Relaxed structures from a DFT study of these cases:
- a 2-atom Ag cluster on bare ZrN(100)
- a single Ag adatom on bare ZrN(100)
- a 3-atom Ag cluster on bare ZrN(100)
- a 4-atom Ag cluster on bare ZrN(100)
- a 5-atom Ag cluster on bare ZrN(100)
- a 6-atom Ag cluster on bare ZrN(100)

They can include metastable forms and reference structures, such as a clean host or a free molecule. Learned potentials proposed many of the starting structures, and made any amorphous part.

A slab (AgN52Zr52), relaxed in r2SCAN+rVV10 with the first 52 atoms held:
105
Lattice="11.6696 0 0 0 11.6696 0 0 0 25.4" pbc="T T F"
N 0 0 2
Zr 2.244 0.449 2
N 4.488 0.898 2
Zr 6.732 1.346 2
N 8.977 1.795 2
Zr 11.221 2.244 2
N 1.795 2.693 2
Zr 4.04 3.142 2
N 6.284 3.591 2
Zr 8.528 4.04 2
N 10.772 4.488 2
Zr 1.346 4.937 2
N 3.591 5.386 2
Zr 5.835 5.835 2
N 8.079 6.284 2
Zr 10.323 6.732 2
N 0.898 7.181 2
Zr 3.142 7.63 2
N 5.386 8.079 2
Zr 7.63 8.528 2
N 9.874 8.977 2
Zr 0.449 9.425 2
N 2.693 9.874 2
Zr 4.937 10.323 2
N 7.181 10.772 2
Zr 9.425 11.221 2
Zr 0 0 4.289
N 2.244 0.449 4.289
Zr 4.488 0.898 4.289
N 6.732 1.346 4.289
Zr 8.977 1.795 4.289
N 11.221 2.244 4.289
Zr 1.795 2.693 4.289
N 4.04 3.142 4.289
Zr 6.284 3.591 4.289
N 8.528 4.04 4.289
Zr 10.772 4.488 4.289
N 1.346 4.937 4.289
Zr 3.591 5.386 4.289
N 5.835 5.835 4.289
Zr 8.079 6.284 4.289
N 10.323 6.732 4.289
Zr 0.898 7.181 4.289
N 3.142 7.63 4.289
Zr 5.386 8.079 4.289
N 7.63 8.528 4.289
Zr 9.874 8.977 4.289
N 0.449 9.425 4.289
Zr 2.693 9.874 4.289
N 4.937 10.323 4.289
Zr 7.181 10.772 4.289
N 9.425 11.221 4.289
Zr 2.244 0.449 6.578
N 4.495 0.901 6.614
Zr 6.745 1.34 6.565
Zr 11.21 2.24 6.585
N 1.79 2.691 6.605
Zr 4.037 3.143 6.583
N 6.283 3.586 6.615
Zr 8.529 4.028 6.585
N 10.77 4.484 6.611
Zr 1.343 4.936 6.584
N 3.592 5.387 6.605
Zr 5.838 5.841 6.582
N 8.079 6.283 6.606
Zr 10.32 6.727 6.582
N 0.896 7.18 6.605
Zr 3.145 7.632 6.585
N 5.388 8.084 6.611
Zr 7.629 8.539 6.585
N 9.875 8.981 6.615
Zr 0.452 9.424 6.583
N 2.699 9.876 6.605
Zr 4.948 10.328 6.586
Zr 9.413 11.227 6.565
N 11.663 11.666 6.615
N 8.974 1.791 6.65
N 7.184 10.776 6.651
Zr 4.483 0.9 8.781
N 6.695 1.371 8.801
Zr 1.794 2.693 8.777
Zr 6.28 3.596 8.781
Zr 10.768 4.483 8.785
Zr 3.59 5.389 8.777
Zr 8.079 6.283 8.776
Zr 0.898 7.179 8.777
Zr 5.39 8.085 8.785
Zr 9.877 8.971 8.783
Zr 2.695 9.875 8.777
N 9.462 11.196 8.8
Zr 0.005 11.667 8.782
N 2.244 0.449 8.922
Zr 8.968 1.782 8.884
N 11.217 2.236 8.918
N 4.038 3.144 8.925
N 8.521 4.034 8.919
N 1.345 4.935 8.927
N 5.834 5.839 8.925
N 10.323 6.728 8.925
N 3.143 7.632 8.927
N 7.636 8.533 8.918
N 0.45 9.423 8.923
N 4.942 10.332 8.92
Zr 7.19 10.785 8.884
Ag 8.102 0.433 11.434

A slab (AgN52Zr52), relaxed in RPBE with the first 52 atoms held:
105
Lattice="11.6696 0 0 0 11.6696 0 0 0 25.4" pbc="T T F"
N 0 0 2
Zr 2.244 0.449 2
N 4.488 0.898 2
Zr 6.732 1.346 2
N 8.977 1.795 2
Zr 11.221 2.244 2
N 1.795 2.693 2
Zr 4.04 3.142 2
N 6.284 3.591 2
Zr 8.528 4.04 2
N 10.772 4.488 2
Zr 1.346 4.937 2
N 3.591 5.386 2
Zr 5.835 5.835 2
N 8.079 6.284 2
Zr 10.323 6.732 2
N 0.898 7.181 2
Zr 3.142 7.63 2
N 5.386 8.079 2
Zr 7.63 8.528 2
N 9.874 8.977 2
Zr 0.449 9.425 2
N 2.693 9.874 2
Zr 4.937 10.323 2
N 7.181 10.772 2
Zr 9.425 11.221 2
Zr 0 0 4.289
N 2.244 0.449 4.289
Zr 4.488 0.898 4.289
N 6.732 1.346 4.289
Zr 8.977 1.795 4.289
N 11.221 2.244 4.289
Zr 1.795 2.693 4.289
N 4.04 3.142 4.289
Zr 6.284 3.591 4.289
N 8.528 4.04 4.289
Zr 10.772 4.488 4.289
N 1.346 4.937 4.289
Zr 3.591 5.386 4.289
N 5.835 5.835 4.289
Zr 8.079 6.284 4.289
N 10.323 6.732 4.289
Zr 0.898 7.181 4.289
N 3.142 7.63 4.289
Zr 5.386 8.079 4.289
N 7.63 8.528 4.289
Zr 9.874 8.977 4.289
N 0.449 9.425 4.289
Zr 2.693 9.874 4.289
N 4.937 10.323 4.289
Zr 7.181 10.772 4.289
N 9.425 11.221 4.289
Zr 2.244 0.449 6.618
N 4.494 0.9 6.644
Zr 6.744 1.34 6.608
Zr 11.21 2.24 6.628
N 1.791 2.691 6.635
Zr 4.037 3.143 6.623
N 6.284 3.587 6.644
Zr 8.529 4.029 6.627
N 10.77 4.484 6.642
Zr 1.343 4.936 6.624
N 3.591 5.387 6.636
Zr 5.838 5.84 6.622
N 8.079 6.284 6.636
Zr 10.32 6.727 6.622
N 0.897 7.18 6.636
Zr 3.145 7.632 6.625
N 5.388 8.083 6.642
Zr 7.629 8.539 6.627
N 9.875 8.98 6.644
Zr 0.451 9.424 6.623
N 2.697 9.876 6.636
Zr 4.947 10.327 6.628
Zr 9.414 11.227 6.608
N 11.664 11.667 6.644
N 8.973 1.791 6.68
N 7.184 10.776 6.68
Zr 4.483 0.9 8.838
Zr 1.794 2.693 8.834
Zr 6.28 3.597 8.838
Zr 10.768 4.483 8.843
Zr 3.59 5.389 8.835
Zr 8.079 6.284 8.833
Zr 0.898 7.179 8.835
Zr 5.39 8.084 8.843
Zr 9.877 8.97 8.839
Zr 2.695 9.874 8.834
Zr 0.005 11.668 8.838
N 6.7 1.368 8.884
Zr 8.966 1.781 8.945
Zr 7.191 10.787 8.945
N 9.458 11.199 8.881
N 2.244 0.449 9.001
N 11.218 2.237 9
N 4.038 3.144 9.002
N 8.522 4.035 8.999
N 1.345 4.935 9.005
N 5.835 5.84 9.004
N 10.323 6.727 9.004
N 3.143 7.632 9.005
N 7.636 8.532 8.999
N 0.45 9.423 9.002
N 4.94 10.331 9
Ag 8.088 0.446 11.664

A slab (AgN52Zr52), relaxed in PBEsol with the first 52 atoms held:
105
Lattice="11.6696 0 0 0 11.6696 0 0 0 25.4" pbc="T T F"
N 0 0 2
Zr 2.244 0.449 2
N 4.488 0.898 2
Zr 6.732 1.346 2
N 8.977 1.795 2
Zr 11.221 2.244 2
N 1.795 2.693 2
Zr 4.04 3.142 2
N 6.284 3.591 2
Zr 8.528 4.04 2
N 10.772 4.488 2
Zr 1.346 4.937 2
N 3.591 5.386 2
Zr 5.835 5.835 2
N 8.079 6.284 2
Zr 10.323 6.732 2
N 0.898 7.181 2
Zr 3.142 7.63 2
N 5.386 8.079 2
Zr 7.63 8.528 2
N 9.874 8.977 2
Zr 0.449 9.425 2
N 2.693 9.874 2
Zr 4.937 10.323 2
N 7.181 10.772 2
Zr 9.425 11.221 2
Zr 0 0 4.289
N 2.244 0.449 4.289
Zr 4.488 0.898 4.289
N 6.732 1.346 4.289
Zr 8.977 1.795 4.289
N 11.221 2.244 4.289
Zr 1.795 2.693 4.289
N 4.04 3.142 4.289
Zr 6.284 3.591 4.289
N 8.528 4.04 4.289
Zr 10.772 4.488 4.289
N 1.346 4.937 4.289
Zr 3.591 5.386 4.289
N 5.835 5.835 4.289
Zr 8.079 6.284 4.289
N 10.323 6.732 4.289
Zr 0.898 7.181 4.289
N 3.142 7.63 4.289
Zr 5.386 8.079 4.289
N 7.63 8.528 4.289
Zr 9.874 8.977 4.289
N 0.449 9.425 4.289
Zr 2.693 9.874 4.289
N 4.937 10.323 4.289
Zr 7.181 10.772 4.289
N 9.425 11.221 4.289
Zr 6.745 1.34 6.546
Zr 9.413 11.228 6.548
Zr 2.244 0.449 6.553
N 4.493 0.9 6.586
N 8.973 1.792 6.616
Zr 11.21 2.24 6.562
N 1.79 2.691 6.578
Zr 4.037 3.143 6.558
N 6.283 3.588 6.587
Zr 8.529 4.028 6.561
N 10.77 4.484 6.584
Zr 1.344 4.936 6.559
N 3.592 5.387 6.579
Zr 5.838 5.841 6.557
N 8.079 6.284 6.579
Zr 10.32 6.726 6.556
N 0.897 7.18 6.579
Zr 3.145 7.631 6.559
N 5.388 8.083 6.584
Zr 7.629 8.54 6.561
N 9.875 8.98 6.586
Zr 0.452 9.424 6.557
N 2.698 9.876 6.578
Zr 4.948 10.328 6.562
N 7.184 10.776 6.616
N 11.665 11.667 6.585
Zr 4.484 0.9 8.736
Zr 1.793 2.693 8.73
Zr 6.28 3.595 8.736
Zr 10.768 4.483 8.738
Zr 3.59 5.389 8.731
Zr 8.079 6.284 8.729
Zr 0.899 7.178 8.731
Zr 5.39 8.084 8.738
Zr 9.878 8.971 8.733
Zr 2.695 9.874 8.73
Zr 0.004 11.667 8.733
N 6.688 1.376 8.773
Zr 8.967 1.783 8.827
Zr 7.189 10.785 8.826
N 9.468 11.192 8.781
N 2.244 0.449 8.876
N 11.218 2.237 8.877
N 4.036 3.145 8.877
N 8.523 4.037 8.875
N 1.346 4.935 8.881
N 5.834 5.84 8.878
N 10.324 6.728 8.879
N 3.143 7.632 8.881
N 7.636 8.531 8.877
N 0.452 9.422 8.878
N 4.939 10.329 8.876
Ag 7.986 0.511 11.332

A slab (Ag2N52Zr52), relaxed in r2SCAN+rVV10 with the first 52 atoms held:
106
Lattice="11.6696 0 0 0 11.6696 0 0 0 25.4" pbc="T T F"
N 0 0 2
Zr 2.244 0.449 2
N 4.488 0.898 2
Zr 6.732 1.346 2
N 8.977 1.795 2
Zr 11.221 2.244 2
N 1.795 2.693 2
Zr 4.04 3.142 2
N 6.284 3.591 2
Zr 8.528 4.04 2
N 10.772 4.488 2
Zr 1.346 4.937 2
N 3.591 5.386 2
Zr 5.835 5.835 2
N 8.079 6.284 2
Zr 10.323 6.732 2
N 0.898 7.181 2
Zr 3.142 7.63 2
N 5.386 8.079 2
Zr 7.63 8.528 2
N 9.874 8.977 2
Zr 0.449 9.425 2
N 2.693 9.874 2
Zr 4.937 10.323 2
N 7.181 10.772 2
Zr 9.425 11.221 2
Zr 0 0 4.289
N 2.244 0.449 4.289
Zr 4.488 0.898 4.289
N 6.732 1.346 4.289
Zr 8.977 1.795 4.289
N 11.221 2.244 4.289
Zr 1.795 2.693 4.289
N 4.04 3.142 4.289
Zr 6.284 3.591 4.289
N 8.528 4.04 4.289
Zr 10.772 4.488 4.289
N 1.346 4.937 4.289
Zr 3.591 5.386 4.289
N 5.835 5.835 4.289
Zr 8.079 6.284 4.289
N 10.323 6.732 4.289
Zr 0.898 7.181 4.289
N 3.142 7.63 4.289
Zr 5.386 8.079 4.289
N 7.63 8.528 4.289
Zr 9.874 8.977 4.289
N 0.449 9.425 4.289
Zr 2.693 9.874 4.289
N 4.937 10.323 4.289
Zr 7.181 10.772 4.289
N 9.425 11.221 4.289
Zr 2.236 0.453 6.563
N 4.486 0.896 6.614
Zr 6.742 1.35 6.579
Zr 11.221 2.244 6.564
Zr 4.03 3.138 6.579
N 6.286 3.593 6.614
Zr 8.536 4.035 6.563
Zr 1.337 4.923 6.586
N 3.582 5.379 6.611
Zr 5.827 5.836 6.585
N 8.079 6.28 6.615
Zr 10.326 6.729 6.583
N 0.896 7.175 6.611
Zr 3.137 7.623 6.583
N 5.386 8.079 6.605
Zr 7.635 8.535 6.583
N 9.876 8.982 6.611
Zr 0.446 9.428 6.583
N 2.693 9.878 6.615
Zr 4.945 10.322 6.585
N 7.19 10.779 6.611
Zr 9.435 11.235 6.586
N 0.006 0.005 6.661
N 8.982 1.803 6.661
N 1.79 2.685 6.661
N 10.766 4.484 6.661
N 11.221 2.244 8.734
N 2.289 0.418 8.792
Zr 4.496 0.893 8.781
Zr 6.276 3.595 8.781
N 8.483 4.07 8.792
Zr 3.584 5.381 8.784
Zr 8.072 6.292 8.783
Zr 0.894 7.177 8.784
Zr 5.386 8.079 8.779
Zr 9.878 8.981 8.784
Zr 2.7 9.866 8.783
Zr 7.188 10.777 8.784
Zr 0.016 0.004 8.887
N 6.741 1.357 8.917
Zr 8.977 1.815 8.886
Zr 1.794 2.673 8.886
N 4.03 3.132 8.916
Zr 10.756 4.484 8.887
N 1.336 4.923 8.914
N 5.832 5.834 8.926
N 10.317 6.727 8.921
N 3.14 7.623 8.926
N 7.632 8.535 8.925
N 0.455 9.431 8.921
N 4.94 10.324 8.926
N 9.436 11.234 8.914
Ag 0.705 1.469 11.435
Ag 10.066 3.02 11.435

A slab (Ag2N52Zr52), relaxed in r2SCAN+rVV10 with the first 52 atoms held:
106
Lattice="11.6696 0 0 0 11.6696 0 0 0 25.4" pbc="T T F"
N 0 0 2
Zr 2.244 0.449 2
N 4.488 0.898 2
Zr 6.732 1.346 2
N 8.977 1.795 2
Zr 11.221 2.244 2
N 1.795 2.693 2
Zr 4.04 3.142 2
N 6.284 3.591 2
Zr 8.528 4.04 2
N 10.772 4.488 2
Zr 1.346 4.937 2
N 3.591 5.386 2
Zr 5.835 5.835 2
N 8.079 6.284 2
Zr 10.323 6.732 2
N 0.898 7.181 2
Zr 3.142 7.63 2
N 5.386 8.079 2
Zr 7.63 8.528 2
N 9.874 8.977 2
Zr 0.449 9.425 2
N 2.693 9.874 2
Zr 4.937 10.323 2
N 7.181 10.772 2
Zr 9.425 11.221 2
Zr 0 0 4.289
N 2.244 0.449 4.289
Zr 4.488 0.898 4.289
N 6.732 1.346 4.289
Zr 8.977 1.795 4.289
N 11.221 2.244 4.289
Zr 1.795 2.693 4.289
N 4.04 3.142 4.289
Zr 6.284 3.591 4.289
N 8.528 4.04 4.289
Zr 10.772 4.488 4.289
N 1.346 4.937 4.289
Zr 3.591 5.386 4.289
N 5.835 5.835 4.289
Zr 8.079 6.284 4.289
N 10.323 6.732 4.289
Zr 0.898 7.181 4.289
N 3.142 7.63 4.289
Zr 5.386 8.079 4.289
N 7.63 8.528 4.289
Zr 9.874 8.977 4.289
N 0.449 9.425 4.289
Zr 2.693 9.874 4.289
N 4.937 10.323 4.289
Zr 7.181 10.772 4.289
N 9.425 11.221 4.289
N 11.666 -0.001 6.607
Zr 2.254 0.452 6.582
Zr 6.72 1.331 6.567
N 8.969 1.793 6.617
Zr 11.225 2.242 6.58
N 1.8 2.692 6.61
Zr 4.044 3.137 6.577
N 6.285 3.586 6.624
Zr 8.526 4.04 6.583
N 10.771 4.486 6.604
Zr 1.348 4.936 6.585
N 3.594 5.385 6.611
Zr 5.833 5.842 6.574
N 8.077 6.291 6.622
Zr 10.324 6.733 6.585
N 0.903 7.185 6.606
Zr 3.154 7.632 6.582
Zr 7.612 8.535 6.568
N 9.866 8.975 6.616
Zr 0.449 9.429 6.577
N 2.7 9.876 6.626
Zr 4.95 10.327 6.571
Zr 9.407 11.216 6.591
N 4.49 0.893 6.655
N 5.387 8.084 6.655
N 7.176 10.771 6.685
Zr 0.003 0.001 8.776
N 6.764 1.374 8.792
Zr 8.978 1.794 8.784
Zr 1.793 2.697 8.786
Zr 6.286 3.598 8.793
Zr 10.775 4.489 8.779
Zr 3.589 5.383 8.785
Zr 8.086 6.278 8.795
Zr 0.898 7.18 8.777
N 7.67 8.517 8.791
Zr 9.874 8.979 8.783
Zr 2.693 9.875 8.792
N 4.902 10.315 8.78
N 2.245 0.448 8.913
Zr 4.479 0.92 8.893
N 11.221 2.241 8.922
N 4.042 3.144 8.905
N 8.527 4.034 8.925
N 1.347 4.94 8.929
N 5.837 5.833 8.903
N 10.321 6.735 8.925
N 3.143 7.633 8.911
Zr 5.388 8.055 8.891
N 0.448 9.427 8.919
N 9.408 11.218 8.924
Zr 7.138 10.762 8.953
Ag 5.694 0.2 11.459
Ag 6.262 9.173 11.458

A slab (Ag2N52Zr52), relaxed in r2SCAN+rVV10 with the first 52 atoms held:
106
Lattice="11.6696 0 0 0 11.6696 0 0 0 25.4" pbc="T T F"
N 0 0 2
Zr 2.244 0.449 2
N 4.488 0.898 2
Zr 6.732 1.346 2
N 8.977 1.795 2
Zr 11.221 2.244 2
N 1.795 2.693 2
Zr 4.04 3.142 2
N 6.284 3.591 2
Zr 8.528 4.04 2
N 10.772 4.488 2
Zr 1.346 4.937 2
N 3.591 5.386 2
Zr 5.835 5.835 2
N 8.079 6.284 2
Zr 10.323 6.732 2
N 0.898 7.181 2
Zr 3.142 7.63 2
N 5.386 8.079 2
Zr 7.63 8.528 2
N 9.874 8.977 2
Zr 0.449 9.425 2
N 2.693 9.874 2
Zr 4.937 10.323 2
N 7.181 10.772 2
Zr 9.425 11.221 2
Zr 0 0 4.289
N 2.244 0.449 4.289
Zr 4.488 0.898 4.289
N 6.732 1.346 4.289
Zr 8.977 1.795 4.289
N 11.221 2.244 4.289
Zr 1.795 2.693 4.289
N 4.04 3.142 4.289
Zr 6.284 3.591 4.289
N 8.528 4.04 4.289
Zr 10.772 4.488 4.289
N 1.346 4.937 4.289
Zr 3.591 5.386 4.289
N 5.835 5.835 4.289
Zr 8.079 6.284 4.289
N 10.323 6.732 4.289
Zr 0.898 7.181 4.289
N 3.142 7.63 4.289
Zr 5.386 8.079 4.289
N 7.63 8.528 4.289
Zr 9.874 8.977 4.289
N 0.449 9.425 4.289
Zr 2.693 9.874 4.289
N 4.937 10.323 4.289
Zr 7.181 10.772 4.289
N 9.425 11.221 4.289
N 0.001 0 6.603
Zr 2.245 0.45 6.579
N 4.488 0.897 6.603
Zr 6.732 1.346 6.579
N 8.976 1.795 6.603
Zr 11.221 2.246 6.582
N 1.797 2.694 6.605
Zr 4.04 3.141 6.579
N 6.284 3.59 6.605
Zr 8.527 4.04 6.578
N 10.77 4.492 6.624
Zr 1.345 4.937 6.578
N 3.59 5.385 6.603
Zr 5.836 5.835 6.582
N 8.083 6.285 6.624
Zr 10.323 6.733 6.586
N 0.894 7.179 6.623
Zr 3.14 7.63 6.582
N 5.386 8.08 6.603
Zr 7.631 8.528 6.578
N 9.876 8.973 6.624
Zr 0.449 9.424 6.578
N 2.692 9.876 6.605
Zr 4.936 10.324 6.579
N 7.18 10.772 6.605
Zr 9.425 11.219 6.582
Zr 0.004 0.008 8.777
Zr 4.488 0.898 8.777
Zr 8.973 1.788 8.777
Zr 1.801 2.692 8.777
Zr 6.283 3.585 8.777
Zr 10.778 4.446 8.803
Zr 3.598 5.382 8.777
Zr 8.036 6.278 8.803
N 10.32 6.73 8.842
Zr 0.941 7.188 8.805
Zr 5.378 8.082 8.777
Zr 9.868 9.02 8.805
Zr 2.694 9.88 8.777
Zr 7.176 10.772 8.777
N 2.248 0.448 8.923
N 6.729 1.347 8.923
N 11.222 2.246 8.931
N 4.039 3.138 8.923
N 8.523 4.032 8.902
N 1.355 4.931 8.9
N 5.836 5.833 8.931
N 3.14 7.632 8.931
N 7.622 8.533 8.901
N 0.455 9.434 8.898
N 4.938 10.327 8.923
N 9.424 11.219 8.931
Ag 10.358 6.762 10.997
Ag 10.529 6.895 13.515

A slab (Ag2N52Zr52), relaxed in r2SCAN+rVV10 with the first 52 atoms held:
106
Lattice="11.6696 0 0 0 11.6696 0 0 0 25.4" pbc="T T F"
N 0 0 2
Zr 2.244 0.449 2
N 4.488 0.898 2
Zr 6.732 1.346 2
N 8.977 1.795 2
Zr 11.221 2.244 2
N 1.795 2.693 2
Zr 4.04 3.142 2
N 6.284 3.591 2
Zr 8.528 4.04 2
N 10.772 4.488 2
Zr 1.346 4.937 2
N 3.591 5.386 2
Zr 5.835 5.835 2
N 8.079 6.284 2
Zr 10.323 6.732 2
N 0.898 7.181 2
Zr 3.142 7.63 2
N 5.386 8.079 2
Zr 7.63 8.528 2
N 9.874 8.977 2
Zr 0.449 9.425 2
N 2.693 9.874 2
Zr 4.937 10.323 2
N 7.181 10.772 2
Zr 9.425 11.221 2
Zr 0 0 4.289
N 2.244 0.449 4.289
Zr 4.488 0.898 4.289
N 6.732 1.346 4.289
Zr 8.977 1.795 4.289
N 11.221 2.244 4.289
Zr 1.795 2.693 4.289
N 4.04 3.142 4.289
Zr 6.284 3.591 4.289
N 8.528 4.04 4.289
Zr 10.772 4.488 4.289
N 1.346 4.937 4.289
Zr 3.591 5.386 4.289
N 5.835 5.835 4.289
Zr 8.079 6.284 4.289
N 10.323 6.732 4.289
Zr 0.898 7.181 4.289
N 3.142 7.63 4.289
Zr 5.386 8.079 4.289
N 7.63 8.528 4.289
Zr 9.874 8.977 4.289
N 0.449 9.425 4.289
Zr 2.693 9.874 4.289
N 4.937 10.323 4.289
Zr 7.181 10.772 4.289
N 9.425 11.221 4.289
Zr 2.245 0.449 6.578
N 4.488 0.898 6.605
Zr 6.731 1.348 6.58
N 8.975 1.795 6.606
Zr 11.22 2.243 6.581
N 1.796 2.694 6.603
Zr 4.04 3.143 6.58
N 6.283 3.591 6.604
Zr 8.526 4.038 6.579
N 10.77 4.49 6.604
Zr 1.346 4.94 6.583
N 3.591 5.387 6.605
Zr 5.835 5.835 6.579
N 8.081 6.282 6.606
Zr 10.324 6.735 6.576
N 0.896 7.185 6.624
Zr 3.14 7.63 6.578
N 5.386 8.078 6.604
Zr 7.633 8.527 6.582
N 9.878 8.979 6.624
Zr 0.448 9.425 6.583
N 2.689 9.873 6.627
Zr 4.937 10.323 6.581
N 7.182 10.773 6.603
Zr 9.428 11.221 6.579
N 0.003 11.665 6.629
Zr 11.664 0.041 8.804
Zr 4.489 0.903 8.777
Zr 8.972 1.796 8.778
Zr 1.799 2.701 8.777
Zr 6.283 3.59 8.777
Zr 10.769 4.481 8.777
Zr 3.595 5.386 8.777
Zr 8.078 6.278 8.777
Zr 0.902 7.138 8.811
Zr 5.394 8.076 8.777
Zr 9.832 8.969 8.807
N 0.455 9.437 8.838
Zr 2.733 9.879 8.802
Zr 7.175 10.775 8.776
N 2.249 0.456 8.903
N 6.733 1.35 8.923
N 11.219 2.242 8.931
N 4.043 3.141 8.923
N 8.524 4.04 8.922
N 1.347 4.94 8.93
N 5.834 5.831 8.922
N 10.315 6.722 8.886
N 3.15 7.625 8.898
N 7.633 8.525 8.931
N 4.936 10.325 8.93
N 9.418 11.226 8.9
Ag 0.38 9.275 10.995
Ag 0.004 8.303 13.299

A slab (Ag2N52Zr52), relaxed in RPBE with the first 52 atoms held:
106
Lattice="11.6696 0 0 0 11.6696 0 0 0 25.4" pbc="T T F"
N 0 0 2
Zr 2.244 0.449 2
N 4.488 0.898 2
Zr 6.732 1.346 2
N 8.977 1.795 2
Zr 11.221 2.244 2
N 1.795 2.693 2
Zr 4.04 3.142 2
N 6.284 3.591 2
Zr 8.528 4.04 2
N 10.772 4.488 2
Zr 1.346 4.937 2
N 3.591 5.386 2
Zr 5.835 5.835 2
N 8.079 6.284 2
Zr 10.323 6.732 2
N 0.898 7.181 2
Zr 3.142 7.63 2
N 5.386 8.079 2
Zr 7.63 8.528 2
N 9.874 8.977 2
Zr 0.449 9.425 2
N 2.693 9.874 2
Zr 4.937 10.323 2
N 7.181 10.772 2
Zr 9.425 11.221 2
Zr 0 0 4.289
N 2.244 0.449 4.289
Zr 4.488 0.898 4.289
N 6.732 1.346 4.289
Zr 8.977 1.795 4.289
N 11.221 2.244 4.289
Zr 1.795 2.693 4.289
N 4.04 3.142 4.289
Zr 6.284 3.591 4.289
N 8.528 4.04 4.289
Zr 10.772 4.488 4.289
N 1.346 4.937 4.289
Zr 3.591 5.386 4.289
N 5.835 5.835 4.289
Zr 8.079 6.284 4.289
N 10.323 6.732 4.289
Zr 0.898 7.181 4.289
N 3.142 7.63 4.289
Zr 5.386 8.079 4.289
N 7.63 8.528 4.289
Zr 9.874 8.977 4.289
N 0.449 9.425 4.289
Zr 2.693 9.874 4.289
N 4.937 10.323 4.289
Zr 7.181 10.772 4.289
N 9.425 11.221 4.289
Zr 2.237 0.452 6.606
N 4.487 0.896 6.641
Zr 6.742 1.35 6.62
Zr 11.221 2.244 6.606
Zr 4.03 3.139 6.62
N 6.285 3.592 6.641
Zr 8.535 4.036 6.605
Zr 1.338 4.924 6.629
N 3.583 5.38 6.641
Zr 5.827 5.836 6.625
N 8.078 6.282 6.643
Zr 10.326 6.729 6.624
N 0.896 7.176 6.641
Zr 3.137 7.623 6.622
N 5.386 8.079 6.636
Zr 7.635 8.535 6.622
N 9.876 8.982 6.641
Zr 0.446 9.429 6.624
N 2.694 9.876 6.643
Zr 4.944 10.322 6.625
N 7.189 10.778 6.64
Zr 9.434 11.234 6.629
N 0.006 0.005 6.691
N 8.982 1.803 6.691
N 1.79 2.686 6.691
N 10.766 4.483 6.691
Zr 4.497 0.893 8.834
N 11.221 2.244 8.811
Zr 6.275 3.595 8.834
Zr 3.585 5.381 8.842
Zr 8.072 6.293 8.837
Zr 0.894 7.177 8.841
Zr 5.386 8.079 8.836
Zr 9.878 8.981 8.841
Zr 2.7 9.864 8.837
Zr 7.187 10.777 8.842
Zr 0.017 0.005 8.948
N 2.288 0.42 8.874
Zr 8.978 1.816 8.947
Zr 1.794 2.673 8.947
N 8.484 4.069 8.874
Zr 10.755 4.483 8.948
N 6.741 1.356 9
N 4.031 3.132 9
N 1.337 4.925 8.998
N 5.832 5.835 9.004
N 10.317 6.729 9.003
N 3.14 7.622 9.004
N 7.631 8.536 9.004
N 0.455 9.429 9.003
N 4.94 10.323 9.004
N 9.435 11.233 8.998
Ag 0.752 1.436 11.629
Ag 10.02 3.052 11.629

A slab (Ag2N52Zr52), relaxed in PBEsol with the first 52 atoms held:
106
Lattice="11.6696 0 0 0 11.6696 0 0 0 25.4" pbc="T T F"
N 0 0 2
Zr 2.244 0.449 2
N 4.488 0.898 2
Zr 6.732 1.346 2
N 8.977 1.795 2
Zr 11.221 2.244 2
N 1.795 2.693 2
Zr 4.04 3.142 2
N 6.284 3.591 2
Zr 8.528 4.04 2
N 10.772 4.488 2
Zr 1.346 4.937 2
N 3.591 5.386 2
Zr 5.835 5.835 2
N 8.079 6.284 2
Zr 10.323 6.732 2
N 0.898 7.181 2
Zr 3.142 7.63 2
N 5.386 8.079 2
Zr 7.63 8.528 2
N 9.874 8.977 2
Zr 0.449 9.425 2
N 2.693 9.874 2
Zr 4.937 10.323 2
N 7.181 10.772 2
Zr 9.425 11.221 2
Zr 0 0 4.289
N 2.244 0.449 4.289
Zr 4.488 0.898 4.289
N 6.732 1.346 4.289
Zr 8.977 1.795 4.289
N 11.221 2.244 4.289
Zr 1.795 2.693 4.289
N 4.04 3.142 4.289
Zr 6.284 3.591 4.289
N 8.528 4.04 4.289
Zr 10.772 4.488 4.289
N 1.346 4.937 4.289
Zr 3.591 5.386 4.289
N 5.835 5.835 4.289
Zr 8.079 6.284 4.289
N 10.323 6.732 4.289
Zr 0.898 7.181 4.289
N 3.142 7.63 4.289
Zr 5.386 8.079 4.289
N 7.63 8.528 4.289
Zr 9.874 8.977 4.289
N 0.449 9.425 4.289
Zr 2.693 9.874 4.289
N 4.937 10.323 4.289
Zr 7.181 10.772 4.289
N 9.425 11.221 4.289
Zr 2.236 0.453 6.547
Zr 11.221 2.244 6.545
Zr 8.536 4.035 6.546
N 0.005 0.005 6.626
N 4.487 0.896 6.585
Zr 6.742 1.35 6.555
N 8.982 1.802 6.626
N 1.79 2.686 6.626
Zr 4.03 3.139 6.555
N 6.285 3.593 6.585
N 10.767 4.484 6.626
Zr 1.339 4.924 6.563
N 3.584 5.38 6.583
Zr 5.828 5.836 6.56
N 8.078 6.282 6.586
Zr 10.326 6.729 6.559
N 0.896 7.176 6.583
Zr 3.137 7.623 6.557
N 5.386 8.079 6.579
Zr 7.635 8.535 6.557
N 9.876 8.981 6.583
Zr 0.446 9.428 6.559
N 2.694 9.876 6.586
Zr 4.944 10.322 6.56
N 7.188 10.778 6.583
Zr 9.434 11.234 6.563
Zr 4.495 0.893 8.733
N 11.221 2.244 8.712
Zr 6.277 3.595 8.733
Zr 3.586 5.382 8.737
Zr 8.072 6.292 8.735
Zr 0.894 7.178 8.736
Zr 5.386 8.079 8.732
Zr 9.878 8.98 8.736
Zr 2.7 9.866 8.735
Zr 7.187 10.776 8.737
Zr 0.014 0.003 8.828
N 2.292 0.417 8.777
Zr 8.977 1.812 8.827
Zr 1.795 2.676 8.827
N 8.48 4.072 8.777
Zr 10.758 4.486 8.828
N 6.739 1.355 8.876
N 4.033 3.134 8.876
N 1.339 4.928 8.874
N 5.832 5.835 8.881
N 10.318 6.73 8.88
N 3.141 7.623 8.88
N 7.631 8.535 8.88
N 0.454 9.428 8.879
N 4.94 10.323 8.881
N 9.434 11.23 8.874
Ag 0.693 1.477 11.352
Ag 10.079 3.011 11.352
